Relaxed structures: BaReF6

In BaReF6, one Re atom in 8 was replaced by Mn or Bi. All runs used one cell of 64 atoms, in which the atoms and the lattice relaxed.

BaReF6 (R-3m), spin-polarized, relaxed in PBEsol:
{"group": "R-3m", "cell": {"a": 7.462, "c": 7.331}, "sites": [["Ba", "3a", 0, 0, 0], ["F", "18h", 0.0979, 0.5489, 0.3344], ["Re", "3b", 0, 0, 0.5]]}

Mn substituting for Re in BaReF6 (R-3m), 1 in 8, spin-polarized, relaxed in PBEsol:
64
Lattice="7.4498 4.301 4.8591 -7.4503 4.3015 4.8594 0.0002 -8.6025 4.8592" pbc="T T T"
Ba 0.001 0.001 0.055
Ba 0.002 -4.288 2.43
Ba -3.713 2.145 2.43
Ba 3.717 2.146 2.429
F 0.021 -1.446 2.539
F -1.259 0.71 2.538
F 1.249 0.74 2.541
Mn 0.001 0.001 3.634
F -1.246 -0.738 4.727
F 1.262 -0.707 4.731
F -0.018 1.449 4.73
F 0.02 -5.826 4.843
F -1.329 -3.549 4.845
F 1.317 -3.521 4.847
F -3.702 0.624 4.846
F 3.745 0.624 4.845
F -5.057 2.897 4.845
F -2.411 2.932 4.845
F 2.392 2.896 4.845
F 5.038 2.933 4.843
Re 0.002 -4.3 6.064
Re -3.724 2.152 6.064
Re 3.726 2.152 6.064
F -2.426 -1.378 7.242
F 2.408 -1.412 7.243
Ba 0.002 0.001 7.213
F 0.022 2.792 7.243
F -1.314 -5.08 7.281
F 1.332 -5.051 7.282
F -3.707 -3.675 7.273
F 3.748 -3.675 7.273
F -0.017 -2.774 7.285
F -5.058 -1.406 7.275
F 5.038 -1.37 7.273
F -5.037 1.372 7.283
F -2.39 1.406 7.283
F 2.415 1.371 7.285
F 5.061 1.407 7.282
F -3.745 3.68 7.282
F 3.708 3.68 7.282
F -1.33 5.049 7.274
F 1.311 5.085 7.273
Re -3.724 -2.149 8.494
Re 3.726 -2.15 8.493
Re 0.001 4.302 8.494
Ba 0.001 -4.312 9.698
F -5.021 -2.921 9.745
F -2.39 -2.893 9.713
F 2.415 -2.929 9.714
F 5.045 -2.887 9.744
F 0.024 -1.52 9.692
F -3.74 -0.624 9.714
F 3.705 -0.624 9.714
F -1.324 0.743 9.69
F 1.309 0.779 9.693
Ba -3.734 2.158 9.698
Ba 3.736 2.157 9.698
F -1.308 3.52 9.714
F 1.332 3.556 9.713
F -0.019 5.813 9.744
Re 0.001 0.001 10.923
F -1.306 -0.777 12.154
F 1.326 -0.741 12.157
F -0.022 1.522 12.154

Mn substituting for Re in BaReF6 (R-3m), 1 in 8, spin-polarized, relaxed in r2SCAN:
64
Lattice="7.4654 4.3106 4.8961 -7.4657 4.3115 4.8957 0.0007 -8.622 4.8959" pbc="T T T"
Ba 0.002 0.002 0.048
Ba 0.002 -4.298 2.448
Ba -3.72 2.15 2.447
Ba 3.724 2.15 2.448
F 0.015 -1.447 2.572
F -1.258 0.714 2.569
F 1.25 0.736 2.571
Mn 0.002 0.001 3.662
F -1.247 -0.734 4.752
F 1.262 -0.712 4.754
F -0.012 1.45 4.752
F 0.015 -5.836 4.885
F -1.329 -3.553 4.89
F 1.319 -3.53 4.89
F -3.716 0.626 4.89
F 3.745 0.626 4.89
F -5.061 2.909 4.886
F -2.411 2.931 4.889
F 2.402 2.909 4.891
F 5.05 2.931 4.885
Re 0.002 -4.31 6.11
Re -3.731 2.157 6.11
Re 3.734 2.156 6.11
F -1.315 -5.089 7.329
F 1.333 -5.066 7.329
F -3.718 -3.681 7.334
F 3.749 -3.682 7.334
F -0.011 -2.783 7.335
F -5.06 -1.402 7.334
F -2.425 -1.385 7.308
F 2.417 -1.408 7.308
F 5.052 -1.38 7.336
Ba 0.001 0.001 7.276
F -5.051 1.383 7.33
F -2.401 1.405 7.333
F 2.419 1.382 7.335
F 5.067 1.404 7.329
F 0.015 2.797 7.308
F -3.747 3.687 7.329
F 3.724 3.687 7.33
F -1.328 5.065 7.335
F 1.317 5.089 7.334
Re -3.731 -2.154 8.558
Re 3.735 -2.155 8.558
Re 0.002 4.312 8.558
Ba 0.002 -4.322 9.771
F -5.037 -2.923 9.807
F -2.401 -2.906 9.781
F 2.417 -2.929 9.78
F 5.053 -2.902 9.808
F 0.015 -1.521 9.771
F -3.744 -0.627 9.781
F 3.72 -0.628 9.781
F -1.324 0.751 9.772
F 1.314 0.776 9.773
Ba -3.742 2.164 9.772
Ba 3.745 2.163 9.772
F -1.313 3.535 9.781
F 1.331 3.559 9.78
F -0.012 5.827 9.808
Re 0.002 0.001 11.006
F -1.31 -0.773 12.238
F 1.327 -0.749 12.239
F -0.012 1.523 12.24

Bi substituting for Re in BaReF6 (R-3m), 1 in 8, spin-polarized, relaxed in PBEsol:
{"group": "R-3m", "cell": {"a": 14.997, "c": 14.85}, "sites": [["Ba", "6c", 0, 0, 0.2462], ["Ba", "18h", 0.003, 0.5015, 0.7499], ["Bi", "3a", 0, 0, 0], ["F", "18h", 0.0594, 0.1188, 0.5798], ["F", "18h", 0.0654, 0.1308, 0.0994], ["F", "18h", 0.104, 0.2079, 0.2643], ["F", "18h", 0.1085, 0.217, 0.7506], ["F", "36i", 0.0507, 0.2771, 0.9172], ["F", "36i", 0.0529, 0.28, 0.4191], ["Re", "3b", 0, 0, 0.5], ["Re", "9d", 0, 0.5, 0.5], ["Re", "9e", 0, 0.5, 0]]}

Bi substituting for Re in BaReF6 (R-3m), 1 in 8, spin-polarized, relaxed in r2SCAN:
{"group": "R-3m", "cell": {"a": 15.031, "c": 14.951}, "sites": [["Ba", "6c", 0, 0, 0.2464], ["Ba", "18h", 0.0025, 0.5013, 0.7492], ["Bi", "3a", 0, 0, 0], ["F", "18h", 0.0592, 0.1184, 0.5797], ["F", "18h", 0.0651, 0.1303, 0.0992], ["F", "18h", 0.1048, 0.2096, 0.2631], ["F", "18h", 0.1083, 0.2167, 0.751], ["F", "36i", 0.0508, 0.2776, 0.9169], ["F", "36i", 0.0527, 0.2787, 0.418], ["Re", "3b", 0, 0, 0.5], ["Re", "9d", 0, 0.5, 0.5], ["Re", "9e", 0, 0.5, 0]]}
